Relaxed structures from a DFT study of N2H4 adsorbed on bare α-Al2O3(0001)

They can include metastable forms and reference structures, such as a clean host or a free molecule. Learned potentials proposed many of the starting structures, and made any amorphous part.

A slab (Al56H4N2O84), relaxed in r2SCAN+rVV10 with the first 35 atoms held:
146
Lattice="12.5758 0 0 -6.2879 10.891 0 0 0 24" pbc="T T F"
Al 0.001 0 5
Al 8.085 1.556 5
Al 3.594 3.112 5
Al -0.897 4.668 5
Al 7.187 6.224 5
Al 2.696 7.78 5
Al -1.796 9.335 5
O 11.002 0.59 5.137
O 1.299 1.069 5.137
O 3.871 1.453 5.137
O 6.511 2.146 5.137
O 9.383 2.625 5.137
O -0.621 3.009 5.137
O 2.019 3.702 5.137
O 4.892 4.181 5.137
O 7.464 4.565 5.137
O -2.472 5.258 5.137
O 0.401 5.737 5.137
O 2.972 6.121 5.137
O 5.612 6.814 5.137
O -4.091 7.293 5.137
O -1.519 7.677 5.137
O 1.121 8.369 5.137
O 3.994 8.848 5.137
O 6.565 9.233 5.137
O -3.37 9.925 5.137
O -0.498 10.404 5.137
O 2.074 10.789 5.137
Al 5.391 1.038 6.002
Al 0.899 2.594 6.002
Al 8.984 4.149 6.002
Al 4.492 5.705 6.002
Al 0.001 7.261 6.002
Al -4.49 8.817 6.002
Al 3.594 10.373 6.002
Al 2.695 0.521 6.284
Al 10.782 2.074 6.284
Al 6.288 3.631 6.284
Al 1.797 5.185 6.284
Al -2.694 6.742 6.283
Al 5.391 8.299 6.284
Al 0.899 9.854 6.283
O 4.278 0.061 7.282
O 6.793 0.56 7.283
O 9.592 0.935 7.284
O -0.217 1.618 7.279
O 2.302 2.116 7.278
O 5.103 2.491 7.281
O 7.869 3.174 7.284
O 10.379 3.675 7.278
O 0.612 4.048 7.279
O 3.383 4.733 7.277
O 5.897 5.229 7.283
O 8.694 5.602 7.283
O -1.114 6.284 7.283
O 1.403 6.785 7.283
O 4.205 7.159 7.284
O 6.972 7.841 7.281
O -3.087 8.339 7.283
O -0.287 8.712 7.283
O 2.48 9.397 7.283
O 4.996 9.897 7.282
O -4.777 10.264 7.277
Al 0.007 0.004 8.175
Al 8.083 1.557 8.179
Al 3.59 3.115 8.174
Al -0.897 4.661 8.174
Al 7.187 6.226 8.178
Al 2.696 7.779 8.179
Al -1.796 9.335 8.178
Al 5.387 1.039 8.58
Al 0.901 2.594 8.608
Al 8.983 4.15 8.575
Al 4.492 5.705 8.581
Al 0.001 7.257 8.579
Al -4.491 8.819 8.58
Al 3.597 10.374 8.578
O 8.38 0.104 9.486
O 11.171 0.476 9.478
O 1.114 0.958 9.457
O 3.884 1.659 9.476
O 6.683 2.029 9.479
O 9.2 2.54 9.489
O -0.626 3.227 9.455
O 2.208 3.598 9.458
O 4.709 4.094 9.483
O 7.481 4.769 9.486
O -2.309 5.14 9.489
O 0.215 5.646 9.481
O 2.987 6.325 9.485
O 5.785 6.7 9.48
O 8.3 7.203 9.48
O -1.504 7.88 9.483
O 1.291 8.252 9.482
O 3.808 8.76 9.482
O 6.582 9.437 9.484
O -3.201 9.81 9.485
O -0.683 10.313 9.48
Al 2.683 0.536 10.479
Al 10.804 2.079 10.471
Al 6.28 3.629 10.478
Al 1.791 5.163 10.482
Al -2.692 6.74 10.48
Al 5.393 8.306 10.478
Al 0.898 9.853 10.478
Al 0.009 0.023 10.756
Al 8.089 1.556 10.763
Al 3.575 3.108 10.755
Al -0.881 4.65 10.754
Al 7.184 6.229 10.761
Al 2.694 7.772 10.761
Al -1.8 9.341 10.76
O 6.966 0.448 11.622
O 9.614 1.147 11.632
O -0.381 1.549 11.6
O 2.458 2.007 11.602
O 5.104 2.699 11.621
O 7.678 3.078 11.622
O -2.017 3.56 11.636
O 0.627 4.224 11.608
O 3.19 4.63 11.637
O 6.068 5.116 11.622
O 8.705 5.817 11.623
O -1.294 6.177 11.628
O 1.575 6.662 11.626
O 4.217 7.367 11.623
O 6.785 7.751 11.624
O -2.913 8.227 11.624
O -0.278 8.921 11.621
O 2.293 9.3 11.62
O 5.176 9.794 11.621
O -4.77 10.484 11.639
O -2.2 10.863 11.625
Al 5.389 1.04 11.733
Al 8.976 4.154 11.669
Al 4.49 5.704 11.724
Al -0.001 7.259 11.712
Al -4.49 8.821 11.719
Al 3.593 10.371 11.711
Al 0.915 2.589 12.057
H -1.241 2.473 13.689
N 0.71 2.574 14.004
H -0.72 3.944 13.968
N -0.661 2.999 14.348
H 0.828 1.648 14.407
H 1.341 3.18 14.522

A slab (Al56H4N2O84), relaxed in r2SCAN+rVV10 with the first 35 atoms held:
146
Lattice="12.5758 0 0 -6.2879 10.891 0 0 0 24" pbc="T T F"
Al 0.001 0 5
Al 8.085 1.556 5
Al 3.594 3.112 5
Al -0.897 4.668 5
Al 7.187 6.224 5
Al 2.696 7.78 5
Al -1.796 9.335 5
O 11.002 0.59 5.137
O 1.299 1.069 5.137
O 3.871 1.453 5.137
O 6.511 2.146 5.137
O 9.383 2.625 5.137
O -0.621 3.009 5.137
O 2.019 3.702 5.137
O 4.892 4.181 5.137
O 7.464 4.565 5.137
O -2.472 5.258 5.137
O 0.401 5.737 5.137
O 2.972 6.121 5.137
O 5.612 6.814 5.137
O -4.091 7.293 5.137
O -1.519 7.677 5.137
O 1.121 8.369 5.137
O 3.994 8.848 5.137
O 6.565 9.233 5.137
O -3.37 9.925 5.137
O -0.498 10.404 5.137
O 2.074 10.789 5.137
Al 5.391 1.038 6.002
Al 0.899 2.594 6.002
Al 8.984 4.149 6.002
Al 4.492 5.705 6.002
Al 0.001 7.261 6.002
Al -4.49 8.817 6.002
Al 3.594 10.373 6.002
Al 2.695 0.521 6.284
Al 10.782 2.074 6.284
Al 6.288 3.631 6.284
Al 1.797 5.185 6.284
Al -2.694 6.742 6.284
Al 5.391 8.299 6.284
Al 0.899 9.854 6.283
O 4.278 0.061 7.282
O 6.793 0.56 7.283
O 9.592 0.935 7.284
O -0.217 1.618 7.279
O 2.302 2.116 7.278
O 5.103 2.491 7.281
O 7.869 3.174 7.284
O 10.38 3.675 7.278
O 0.612 4.048 7.279
O 3.383 4.734 7.277
O 5.897 5.229 7.283
O 8.694 5.602 7.283
O -1.114 6.284 7.284
O 1.403 6.785 7.283
O 4.205 7.159 7.284
O 6.972 7.841 7.281
O -3.087 8.339 7.283
O -0.287 8.712 7.283
O 2.48 9.397 7.284
O 4.996 9.897 7.282
O -4.777 10.264 7.277
Al 0.007 0.003 8.175
Al 8.083 1.557 8.18
Al 3.589 3.115 8.175
Al -0.897 4.661 8.174
Al 7.187 6.226 8.178
Al 2.696 7.779 8.179
Al -1.796 9.335 8.178
Al 5.387 1.039 8.58
Al 0.901 2.594 8.608
Al 8.984 4.15 8.574
Al 4.492 5.705 8.581
Al 0.001 7.257 8.579
Al -4.491 8.819 8.58
Al 3.597 10.374 8.578
O 8.38 0.104 9.486
O 11.172 0.476 9.479
O 1.114 0.958 9.457
O 3.885 1.659 9.476
O 6.683 2.029 9.479
O 9.2 2.54 9.49
O -0.626 3.227 9.455
O 2.208 3.598 9.458
O 4.709 4.094 9.483
O 7.482 4.769 9.486
O -2.309 5.14 9.489
O 0.214 5.646 9.481
O 2.987 6.325 9.485
O 5.785 6.7 9.48
O 8.3 7.203 9.48
O -1.504 7.88 9.484
O 1.291 8.252 9.482
O 3.809 8.76 9.482
O 6.582 9.437 9.484
O -3.201 9.81 9.485
O -0.683 10.313 9.48
Al 2.683 0.536 10.479
Al 10.804 2.078 10.472
Al 6.28 3.629 10.478
Al 1.791 5.163 10.482
Al -2.692 6.741 10.481
Al 5.393 8.306 10.478
Al 0.898 9.853 10.478
Al 0.009 0.023 10.756
Al 8.09 1.556 10.764
Al 3.575 3.108 10.755
Al -0.88 4.65 10.754
Al 7.184 6.229 10.761
Al 2.694 7.772 10.761
Al -1.8 9.341 10.76
O 6.966 0.448 11.623
O 9.614 1.146 11.632
O -0.381 1.549 11.601
O 2.457 2.007 11.603
O 5.104 2.699 11.621
O 7.678 3.078 11.622
O -2.017 3.56 11.636
O 0.628 4.223 11.607
O 3.19 4.63 11.637
O 6.068 5.116 11.622
O 8.705 5.817 11.623
O -1.294 6.177 11.628
O 1.575 6.662 11.626
O 4.217 7.367 11.624
O 6.785 7.751 11.624
O -2.913 8.227 11.624
O -0.278 8.921 11.621
O 2.293 9.3 11.621
O 5.176 9.794 11.622
O -4.77 10.484 11.639
O -2.2 10.863 11.626
Al 5.389 1.04 11.733
Al 8.976 4.154 11.665
Al 4.49 5.704 11.724
Al -0.001 7.26 11.712
Al -4.49 8.821 11.72
Al 3.594 10.371 11.711
Al 0.915 2.589 12.058
H -1.24 2.46 13.69
N 0.709 2.588 14.007
H -0.738 3.938 13.954
N -0.667 2.999 14.345
H 0.843 1.671 14.426
H 1.332 3.213 14.512

A slab (Al56H4N2O84), relaxed in r2SCAN+rVV10 with the first 35 atoms held:
146
Lattice="12.5758 0 0 -6.2879 10.891 0 0 0 24" pbc="T T F"
Al 0.001 0 5
Al 8.085 1.556 5
Al 3.594 3.112 5
Al -0.897 4.668 5
Al 7.187 6.224 5
Al 2.696 7.78 5
Al -1.796 9.335 5
O 11.002 0.59 5.137
O 1.299 1.069 5.137
O 3.871 1.453 5.137
O 6.511 2.146 5.137
O 9.383 2.625 5.137
O -0.621 3.009 5.137
O 2.019 3.702 5.137
O 4.892 4.181 5.137
O 7.464 4.565 5.137
O -2.472 5.258 5.137
O 0.401 5.737 5.137
O 2.972 6.121 5.137
O 5.612 6.814 5.137
O -4.091 7.293 5.137
O -1.519 7.677 5.137
O 1.121 8.369 5.137
O 3.994 8.848 5.137
O 6.565 9.233 5.137
O -3.37 9.925 5.137
O -0.498 10.404 5.137
O 2.074 10.789 5.137
Al 5.391 1.038 6.002
Al 0.899 2.594 6.002
Al 8.984 4.149 6.002
Al 4.492 5.705 6.002
Al 0.001 7.261 6.002
Al -4.49 8.817 6.002
Al 3.594 10.373 6.002
Al 2.696 0.519 6.283
Al 10.779 2.073 6.284
Al 6.289 3.63 6.284
Al 1.798 5.188 6.284
Al -2.694 6.743 6.284
Al 5.389 8.3 6.284
Al 0.901 9.854 6.284
O 4.275 0.062 7.284
O 6.787 0.562 7.277
O 9.595 0.936 7.279
O -0.21 1.622 7.278
O 2.302 2.118 7.282
O 5.102 2.49 7.281
O 7.87 3.173 7.282
O 10.387 3.674 7.284
O 0.611 4.047 7.284
O 3.378 4.727 7.283
O 5.895 5.228 7.283
O 8.696 5.602 7.284
O -1.114 6.286 7.283
O 1.403 6.784 7.282
O 4.205 7.152 7.277
O 6.972 7.841 7.283
O -3.09 8.341 7.283
O -0.289 8.713 7.282
O 2.479 9.397 7.278
O 4.997 9.895 7.279
O -4.779 10.272 7.284
Al 12.57 0.003 8.174
Al 8.085 1.55 8.174
Al 3.596 3.111 8.178
Al -0.896 4.67 8.18
Al 7.186 6.224 8.179
Al 2.701 7.782 8.175
Al -1.796 9.336 8.178
Al 5.392 1.037 8.58
Al 0.9 2.594 8.574
Al 8.983 4.146 8.578
Al 4.492 5.706 8.581
Al 0.004 7.264 8.58
Al -4.494 8.819 8.579
Al 3.593 10.372 8.608
O 8.358 0.114 9.457
O 11.193 0.486 9.455
O 1.116 0.988 9.489
O 3.886 1.659 9.48
O 6.679 2.03 9.483
O 9.2 2.536 9.478
O -0.603 3.211 9.489
O 2.187 3.585 9.486
O 4.707 4.089 9.48
O 7.48 4.771 9.482
O -2.302 5.139 9.486
O 0.214 5.646 9.479
O 2.988 6.323 9.483
O 5.782 6.699 9.485
O 8.299 7.205 9.482
O -1.505 7.884 9.48
O 1.292 8.255 9.476
O 3.81 8.737 9.458
O 6.58 9.44 9.481
O -3.202 9.811 9.484
O -0.682 10.315 9.485
Al 2.693 0.519 10.48
Al 10.771 2.053 10.471
Al 6.294 3.626 10.478
Al 1.8 5.196 10.478
Al -2.694 6.745 10.478
Al 5.374 8.316 10.482
Al 0.92 9.857 10.479
Al 8.101 1.538 10.756
Al 3.6 3.113 10.761
Al -0.9 4.665 10.764
Al 7.181 6.23 10.761
Al 2.702 7.799 10.755
Al -1.789 9.337 10.76
Al 6.265 10.886 10.754
O 6.975 0.447 11.639
O 9.617 1.113 11.599
O -0.399 1.524 11.635
O 2.483 2.002 11.623
O 5.118 2.697 11.624
O 7.692 3.069 11.621
O -2.017 3.549 11.632
O 0.624 4.261 11.622
O 3.194 4.636 11.622
O 6.069 5.113 11.623
O 8.705 5.813 11.62
O -1.298 6.192 11.622
O 1.583 6.679 11.621
O 4.213 7.371 11.637
O 6.78 7.754 11.626
O -2.913 8.229 11.621
O -0.271 8.923 11.626
O 2.308 9.317 11.603
O 5.142 9.794 11.608
O -4.782 10.48 11.628
O -2.197 10.858 11.624
Al 5.394 1.036 11.72
Al 0.907 2.598 11.664
Al 8.982 4.151 11.71
Al 4.492 5.708 11.724
Al 0.004 7.262 11.733
Al -4.491 8.82 11.713
Al 3.583 10.363 12.058
H 10.775 1.438 13.681
H 11.838 0.297 13.958
N 3.675 10.554 14.006
N 10.975 0.683 14.343
H 2.802 10.875 14.419
H 3.928 9.713 14.519

A slab (Al56H4N2O84), relaxed in r2SCAN+rVV10 with the first 35 atoms held:
146
Lattice="12.5758 0 0 -6.2879 10.891 0 0 0 24" pbc="T T F"
Al 0.001 0 5
Al 8.085 1.556 5
Al 3.594 3.112 5
Al -0.897 4.668 5
Al 7.187 6.224 5
Al 2.696 7.78 5
Al -1.796 9.335 5
O 11.002 0.59 5.137
O 1.299 1.069 5.137
O 3.871 1.453 5.137
O 6.511 2.146 5.137
O 9.383 2.625 5.137
O -0.621 3.009 5.137
O 2.019 3.702 5.137
O 4.892 4.181 5.137
O 7.464 4.565 5.137
O -2.472 5.258 5.137
O 0.401 5.737 5.137
O 2.972 6.121 5.137
O 5.612 6.814 5.137
O -4.091 7.293 5.137
O -1.519 7.677 5.137
O 1.121 8.369 5.137
O 3.994 8.848 5.137
O 6.565 9.233 5.137
O -3.37 9.925 5.137
O -0.498 10.404 5.137
O 2.074 10.789 5.137
Al 5.391 1.038 6.002
Al 0.899 2.594 6.002
Al 8.984 4.149 6.002
Al 4.492 5.705 6.002
Al 0.001 7.261 6.002
Al -4.49 8.817 6.002
Al 3.594 10.373 6.002
Al 2.694 0.52 6.284
Al 10.782 2.075 6.284
Al 6.289 3.631 6.283
Al 1.796 5.185 6.284
Al -2.694 6.742 6.284
Al 5.391 8.299 6.284
Al 0.899 9.854 6.283
O 4.279 0.061 7.282
O 6.792 0.562 7.283
O 9.593 0.934 7.282
O -0.216 1.618 7.278
O 2.303 2.115 7.278
O 5.102 2.492 7.282
O 7.868 3.172 7.284
O 10.38 3.674 7.277
O 0.612 4.048 7.279
O 3.383 4.734 7.277
O 5.895 5.229 7.282
O 8.694 5.602 7.282
O -1.113 6.285 7.283
O 1.404 6.786 7.284
O 4.204 7.158 7.284
O 6.971 7.839 7.283
O -3.088 8.338 7.283
O -0.287 8.715 7.285
O 2.48 9.397 7.282
O 4.997 9.895 7.283
O -4.777 10.263 7.277
Al 0.006 0.003 8.175
Al 8.088 1.555 8.179
Al 3.588 3.117 8.172
Al -0.898 4.662 8.175
Al 7.188 6.223 8.178
Al 2.697 7.781 8.18
Al -1.797 9.335 8.18
Al 5.39 1.04 8.572
Al 0.897 2.594 8.607
Al 8.984 4.149 8.581
Al 4.492 5.706 8.577
Al 0.001 7.258 8.58
Al -4.492 8.816 8.581
Al 3.598 10.374 8.582
O 8.377 0.104 9.479
O 11.175 0.477 9.478
O 1.113 0.956 9.452
O 3.889 1.657 9.476
O 6.677 2.029 9.487
O 9.198 2.535 9.485
O -0.625 3.226 9.457
O 2.209 3.598 9.456
O 4.707 4.098 9.488
O 7.477 4.77 9.481
O -2.306 5.143 9.483
O 0.216 5.647 9.48
O 2.989 6.321 9.491
O 5.782 6.698 9.483
O 8.3 7.2 9.481
O -1.504 7.884 9.483
O 1.292 8.252 9.485
O 3.808 8.756 9.479
O 6.582 9.434 9.485
O -3.199 9.81 9.482
O -0.685 10.321 9.49
Al 2.679 0.531 10.46
Al 10.803 2.078 10.481
Al 6.284 3.631 10.481
Al 1.786 5.165 10.482
Al -2.693 6.737 10.478
Al 5.392 8.305 10.478
Al 0.904 9.854 10.48
Al 0.007 0.022 10.759
Al 8.096 1.556 10.761
Al 3.57 3.107 10.752
Al -0.886 4.652 10.757
Al 7.187 6.223 10.761
Al 2.695 7.775 10.762
Al -1.802 9.339 10.765
O 6.974 0.446 11.621
O 9.614 1.143 11.627
O -0.381 1.544 11.607
O 2.442 2.002 11.581
O 5.099 2.698 11.621
O 7.682 3.078 11.624
O -2.013 3.558 11.635
O 0.625 4.229 11.607
O 3.186 4.623 11.648
O 6.068 5.113 11.624
O 8.706 5.809 11.625
O -1.297 6.183 11.621
O 1.576 6.664 11.628
O 4.217 7.366 11.623
O 6.784 7.745 11.624
O -2.918 8.226 11.625
O -0.277 8.921 11.623
O 2.3 9.303 11.624
O 5.177 9.79 11.621
O -4.765 10.482 11.634
O -2.207 10.866 11.632
Al 5.394 1.038 11.668
Al 8.984 4.148 11.722
Al 4.488 5.702 11.69
Al -0.001 7.259 11.715
Al -4.496 8.818 11.729
Al 3.6 10.373 11.743
Al 0.895 2.595 12.05
H 2.321 1 13.595
N 1.255 2.625 13.994
H 1.886 3.424 14.09
N 1.858 1.381 14.423
H 0.441 2.799 14.576
H 2.575 1.589 15.108
